Relaxed point defects in AgMg2AlTe4 (I-42m)

Each is one defect in a periodic cell, named by the atoms that it adds and removes. Nearby atoms may have rearranged, and its site needn't be the most stable one. Unless it was free, the lattice is the bulk crystal's, which may come from another functional.

Ni in place of one Al atom (Ag6Al5Mg12NiTe24, charge -1, atomic moments summing to 1.7 μB), relaxed in r2SCAN+rVV10:
48
Lattice="3.2011 -9.6032 -6.2068 3.2011 9.6032 -6.2068 9.6032 -3.2011 6.2068" pbc="T T T"
Ag 6.408 0.006 -12.384
Mg 6.353 -3.2 -9.281
Mg 9.566 0.047 -9.247
Mg 6.455 3.16 -9.246
Te 7.927 -4.885 -7.708
Te 4.831 -1.578 -7.686
Te 11.265 -1.538 -7.688
Te 4.89 4.874 -7.691
Te 7.941 1.534 -7.612
Ni 6.367 -0.042 -6.344
Al 6.398 -6.404 -6.213
Al 12.791 -0.025 -6.179
Ag 9.526 -3.153 -6.138
Ag 3.271 3.139 -6.14
Te 7.853 -1.426 -4.752
Te 4.985 1.454 -4.756
Te 7.917 -7.94 -4.71
Te 4.871 -4.898 -4.701
Te 11.264 -4.884 -4.73
Te 14.325 -1.529 -4.663
Te 11.291 1.535 -4.696
Te 7.937 4.894 -4.695
Te 4.88 7.923 -4.668
Mg 6.427 -3.152 -3.167
Mg 3.258 0.041 -3.164
Mg 9.595 -6.406 -3.114
Mg 12.806 -3.26 -3.072
Mg 9.58 -0.038 -3.144
Mg 6.372 3.178 -3.144
Te 11.092 -8.12 -1.512
Te 8.093 -4.689 -1.529
Te 4.714 -1.683 -1.515
Te 11.142 -1.662 -1.5
Te 1.684 1.658 -1.514
Te 8.086 1.68 -1.525
Te 11.135 4.728 -1.491
Ag 12.77 -6.451 -0.029
Ag 6.433 -6.369 -0.04
Al 3.203 -3.188 0.015
Al 9.624 -3.193 -0.01
Ag 6.404 -0.001 -0.03
Al 9.597 3.19 -0.01
Te 11.132 -4.723 1.501
Te 8.084 -1.679 1.493
Te 11.133 1.658 1.474
Mg 9.624 -6.405 3.117
Mg 6.403 -3.19 3.116
Mg 9.614 -0.003 3.099

Ni in place of one Al atom (Ag6Al5Mg12NiTe24, charge +1, atomic moments summing to 1.6 μB), relaxed in r2SCAN+rVV10:
48
Lattice="3.2011 -9.6032 -6.2068 3.2011 9.6032 -6.2068 9.6032 -3.2011 6.2068" pbc="T T T"
Mg 6.396 -3.193 -9.294
Mg 9.579 0 -9.294
Mg 6.416 3.187 -9.303
Te 7.935 -4.867 -7.682
Te 11.258 -1.53 -7.685
Te 4.867 4.852 -7.699
Te 4.941 -1.47 -7.632
Te 7.878 1.475 -7.632
Ag 3.217 -9.588 -6.196
Al 6.407 -6.426 -6.219
Ag 3.233 -3.187 -6.229
Ag 9.57 -3.167 -6.152
Ni 6.409 0.01 -6.235
Ag 3.241 3.162 -6.168
Al 6.39 6.402 -6.211
Te 7.911 -7.939 -4.691
Te 4.874 -4.898 -4.725
Te 11.289 -4.881 -4.703
Te 14.333 -1.523 -4.701
Te 7.821 -1.444 -4.741
Te 4.968 1.443 -4.746
Te 11.279 1.519 -4.726
Te 7.926 4.87 -4.727
Te 4.869 7.922 -4.699
Mg 9.605 -6.417 -3.113
Mg 6.367 -3.199 -3.116
Mg 12.828 -3.215 -3.093
Mg 3.207 -0.018 -3.133
Mg 9.595 0.002 -3.122
Mg 6.411 3.204 -3.109
Mg 9.588 6.39 -3.1
Te 11.144 -8.078 -1.502
Te 8.07 -4.725 -1.533
Te 4.716 -1.672 -1.494
Te 11.14 -1.676 -1.493
Te 1.687 1.661 -1.526
Te 8.069 1.664 -1.495
Te 11.141 4.735 -1.495
Al 9.615 -9.606 -0.012
Ag 6.402 -6.41 -0.032
Al 9.585 -3.199 -0.012
Ag 6.392 -0.002 0.007
Al 9.615 3.193 -0.028
Te 11.126 -4.734 1.468
Te 8.064 -1.69 1.5
Te 11.14 1.667 1.506
Mg 9.599 -6.4 3.091
Mg 9.598 -0.02 3.095

Ni in place of one Al atom (Ag6Al5Mg12NiTe24, charge +3), relaxed in r2SCAN+rVV10:
48
Lattice="3.2011 -9.6032 -6.2068 3.2011 9.6032 -6.2068 9.6032 -3.2011 6.2068" pbc="T T T"
Mg 6.428 -3.231 -9.299
Mg 9.589 -0.037 -9.28
Mg 6.386 3.204 -9.318
Te 7.968 -4.862 -7.657
Te 11.276 -1.556 -7.684
Te 4.846 4.87 -7.731
Te 4.994 -1.438 -7.578
Te 7.838 1.449 -7.552
Al 6.432 -6.444 -6.225
Ag 3.255 -3.176 -6.217
Ni 6.41 0.013 -6.186
Ag 3.225 3.211 -6.185
Ag 9.619 -3.172 -6.14
Te 4.875 -4.905 -4.753
Te 7.822 -1.471 -4.798
Te 4.944 1.47 -4.828
Te 11.257 1.502 -4.783
Te 7.887 4.855 -4.788
Te 7.902 -7.943 -4.651
Te 11.314 -4.88 -4.678
Te 14.367 -1.551 -4.721
Te 4.863 7.926 -4.709
Mg 3.191 -0.029 -3.169
Mg 9.61 -6.404 -3.1
Mg 6.33 -3.199 -3.122
Mg 12.821 -3.175 -3.085
Mg 9.583 0.022 -3.135
Mg 6.412 3.197 -3.116
Mg 9.593 6.35 -3.123
Te 11.169 -8.066 -1.494
Te 8.056 -4.705 -1.546
Te 4.731 -1.619 -1.502
Te 11.133 -1.645 -1.497
Te 1.714 1.655 -1.54
Te 8.053 1.66 -1.491
Te 11.159 4.728 -1.496
Al 3.174 -3.173 -0.059
Al 9.642 -9.624 -0.025
Ag 6.411 -6.389 -0.031
Al 9.563 -3.163 -0.032
Ag 0.052 0.02 -0.022
Ag 6.387 0.023 0.046
Al 9.619 3.189 -0.037
Te 11.129 -4.72 1.407
Te 8.042 -1.688 1.502
Te 11.136 1.664 1.518
Mg 9.582 -6.39 3.033
Mg 9.594 -0.035 3.093

Ni in place of one Al atom (Ag6Al5Mg12NiTe24, charge -3), relaxed in r2SCAN+rVV10:
48
Lattice="3.2011 -9.6032 -6.2068 3.2011 9.6032 -6.2068 9.6032 -3.2011 6.2068" pbc="T T T"
Ag 6.373 -0.006 -12.312
Mg 6.288 -3.116 -9.242
Te 7.909 -4.817 -7.697
Te 11.247 -1.529 -7.705
Te 4.897 4.859 -7.693
Te 4.996 -1.381 -7.646
Te 7.845 1.443 -7.639
Al 6.393 -6.336 -6.198
Ni 6.419 0.025 -6.185
Al 12.769 -0.011 -6.185
Ag 9.503 -3.115 -6.054
Ag 3.325 3.15 -6.037
Te 7.943 -7.913 -4.745
Te 11.285 -4.868 -4.742
Te 4.872 -4.81 -4.712
Te 7.842 -1.406 -4.723
Te 4.988 1.435 -4.715
Te 11.258 1.526 -4.683
Te 7.942 4.853 -4.697
Te 4.909 7.911 -4.663
Te 14.302 -1.486 -4.65
Mg 9.614 -6.385 -3.123
Mg 6.529 -3.145 -3.149
Mg 9.583 -0.134 -3.124
Mg 3.274 0.122 -3.118
Mg 6.284 3.177 -3.134
Mg 9.585 6.409 -3.098
Mg 6.347 -9.481 -3.042
Mg 3.335 -6.442 -3.045
Mg 12.858 -3.3 -3.033
Te 8.1 1.69 -1.556
Te 11.1 -8.088 -1.494
Te 8.127 -4.729 -1.465
Te 4.724 -1.699 -1.52
Te 11.208 -1.659 -1.451
Te 11.144 4.724 -1.499
Te 1.645 1.688 -1.445
Ag 12.88 -6.311 -0.214
Ag 6.354 -6.464 -0.137
Ag 6.432 -0.007 -0.058
Al 3.218 -3.204 0.015
Al 9.688 -3.207 0.007
Al 9.59 3.183 -0.012
Te 11.19 -4.727 1.53
Te 8.107 -1.689 1.5
Te 11.129 1.681 1.485
Mg 9.642 -6.42 3.099
Mg 9.615 0.019 3.115

Ni in place of one Al atom (Ag6Al5Mg12NiTe24, charge -2, atomic moments summing to 0.9 μB), relaxed in r2SCAN+rVV10:
48
Lattice="3.2011 -9.6032 -6.2068 3.2011 9.6032 -6.2068 9.6032 -3.2011 6.2068" pbc="T T T"
Ag 6.391 -0.003 -12.36
Mg 6.313 -3.159 -9.283
Te 7.914 -4.848 -7.714
Te 4.897 -1.5 -7.694
Te 11.242 -1.535 -7.705
Te 7.905 1.487 -7.685
Te 4.895 4.851 -7.701
Ni 6.391 -0.007 -6.281
Al 6.396 -6.367 -6.213
Al 12.772 -0.024 -6.193
Al 6.406 6.392 -6.194
Ag 9.487 -3.12 -6.095
Ag 3.309 3.117 -6.095
Te 11.258 -4.875 -4.751
Te 7.941 -7.923 -4.748
Te 4.873 -4.85 -4.718
Te 14.308 -1.512 -4.672
Te 7.826 -1.427 -4.701
Te 4.972 1.425 -4.7
Te 11.268 1.519 -4.692
Te 7.935 4.863 -4.694
Te 4.892 7.91 -4.679
Mg 6.364 -9.518 -3.078
Mg 3.298 -6.446 -3.07
Mg 9.603 -6.398 -3.12
Mg 12.835 -3.291 -3.075
Mg 6.468 -3.166 -3.14
Mg 9.578 -0.093 -3.131
Mg 3.249 0.066 -3.127
Mg 6.322 3.17 -3.137
Mg 12.824 3.178 -3.096
Mg 9.587 6.407 -3.094
Te 11.093 -8.107 -1.506
Te 8.104 -4.726 -1.49
Te 4.712 -1.702 -1.511
Te 11.175 -1.679 -1.484
Te 1.657 1.676 -1.481
Te 8.096 1.686 -1.544
Te 11.133 4.722 -1.498
Ag 6.376 -6.438 -0.085
Ag 12.815 -6.376 -0.109
Ag 6.422 -0.008 -0.058
Al 9.649 -3.207 -0.003
Al 9.591 3.184 -0.01
Te 11.146 -4.732 1.522
Te 8.089 -1.689 1.495
Te 11.132 1.654 1.465
Mg 9.608 0.008 3.101

Ni in place of one Al atom (Ag6Al5Mg12NiTe24, atomic moments summing to 2.3 μB), relaxed in r2SCAN+rVV10:
48
Lattice="3.2011 -9.6032 -6.2068 3.2011 9.6032 -6.2068 9.6032 -3.2011 6.2068" pbc="T T T"
Mg 6.388 -3.186 -9.278
Mg 9.582 0.008 -9.274
Mg 6.42 3.178 -9.277
Te 7.93 -4.887 -7.701
Te 11.279 -1.532 -7.693
Te 4.873 4.872 -7.704
Te 4.94 -1.47 -7.64
Te 7.871 1.464 -7.644
Ag 3.212 -9.598 -6.192
Al 6.403 -6.417 -6.209
Ag 3.227 -3.192 -6.238
Ag 9.58 -3.19 -6.175
Ni 6.408 -0.002 -6.193
Al 12.814 -0.008 -6.198
Ag 3.218 3.175 -6.178
Te 7.874 -1.486 -4.753
Te 4.926 1.477 -4.76
Te 7.916 -7.94 -4.695
Te 4.871 -4.896 -4.713
Te 11.292 -4.881 -4.702
Te 14.333 -1.528 -4.688
Te 11.279 1.522 -4.719
Te 7.928 4.876 -4.722
Te 4.879 7.92 -4.69
Mg 9.599 -6.406 -3.108
Mg 6.395 -3.185 -3.132
Mg 12.827 -3.224 -3.071
Mg 3.216 0.012 -3.141
Mg 9.589 -0.02 -3.135
Mg 6.388 3.187 -3.133
Mg 9.599 6.395 -3.101
Te 11.131 -8.082 -1.503
Te 8.065 -4.721 -1.519
Te 4.715 -1.674 -1.512
Te 11.125 -1.678 -1.503
Te 1.683 1.664 -1.516
Te 8.079 1.672 -1.517
Te 11.137 4.727 -1.497
Ag 6.39 -6.42 -0.041
Al 3.196 -3.195 -0.002
Al 9.594 -3.201 -0.009
Ag 6.398 0.001 -0.014
Al 9.605 3.193 -0.015
Te 11.128 -4.727 1.478
Te 8.071 -1.681 1.496
Te 11.135 1.68 1.505
Mg 9.607 -6.402 3.096
Mg 9.605 -0.008 3.098

Ni in place of one Al atom (Ag6Al5Mg12NiTe24, charge +2, atomic moments summing to 0.9 μB), loosely relaxed in r2SCAN+rVV10:
48
Lattice="3.2011 -9.6032 -6.2068 3.2011 9.6032 -6.2068 9.6032 -3.2011 6.2068" pbc="T T T"
Mg 6.418 -3.231 -9.283
Mg 9.583 -0.034 -9.258
Mg 6.394 3.174 -9.28
Te 7.96 -4.888 -7.667
Te 11.273 -1.557 -7.668
Te 4.865 4.861 -7.692
Te 4.956 -1.496 -7.572
Te 7.883 1.472 -7.551
Al 6.426 -6.462 -6.222
Ag 3.23 -3.22 -6.218
Ni 6.41 -0.01 -6.219
Al 12.83 -0.031 -6.201
Ag 3.241 3.177 -6.161
Ag 9.599 -3.19 -6.146
Te 7.843 -1.461 -4.781
Te 4.974 1.447 -4.795
Te 7.903 -7.958 -4.655
Te 4.87 -4.931 -4.737
Te 11.297 -4.901 -4.686
Te 14.356 -1.562 -4.689
Te 11.283 1.515 -4.743
Te 7.928 4.879 -4.74
Te 4.855 7.935 -4.688
Mg 3.2 -0.042 -3.167
Mg 9.604 -6.425 -3.093
Mg 6.337 -3.2 -3.134
Mg 12.82 -3.227 -3.071
Mg 9.601 0.011 -3.128
Mg 6.433 3.194 -3.123
Mg 9.604 6.376 -3.103
Te 11.148 -8.099 -1.487
Te 8.057 -4.71 -1.538
Te 4.72 -1.651 -1.498
Te 11.143 -1.666 -1.487
Te 1.708 1.649 -1.549
Te 8.062 1.65 -1.491
Te 11.152 4.729 -1.5
Ag 6.421 -6.391 -0.022
Al 3.186 -3.184 -0.003
Al 9.571 -3.181 -0.018
Ag 0.034 0.019 -0.018
Ag 6.384 0.007 0.026
Al 9.62 3.188 -0.041
Te 11.121 -4.746 1.429
Te 8.058 -1.685 1.503
Te 11.142 1.666 1.506
Mg 9.597 -6.407 3.082
Mg 9.605 -0.027 3.089
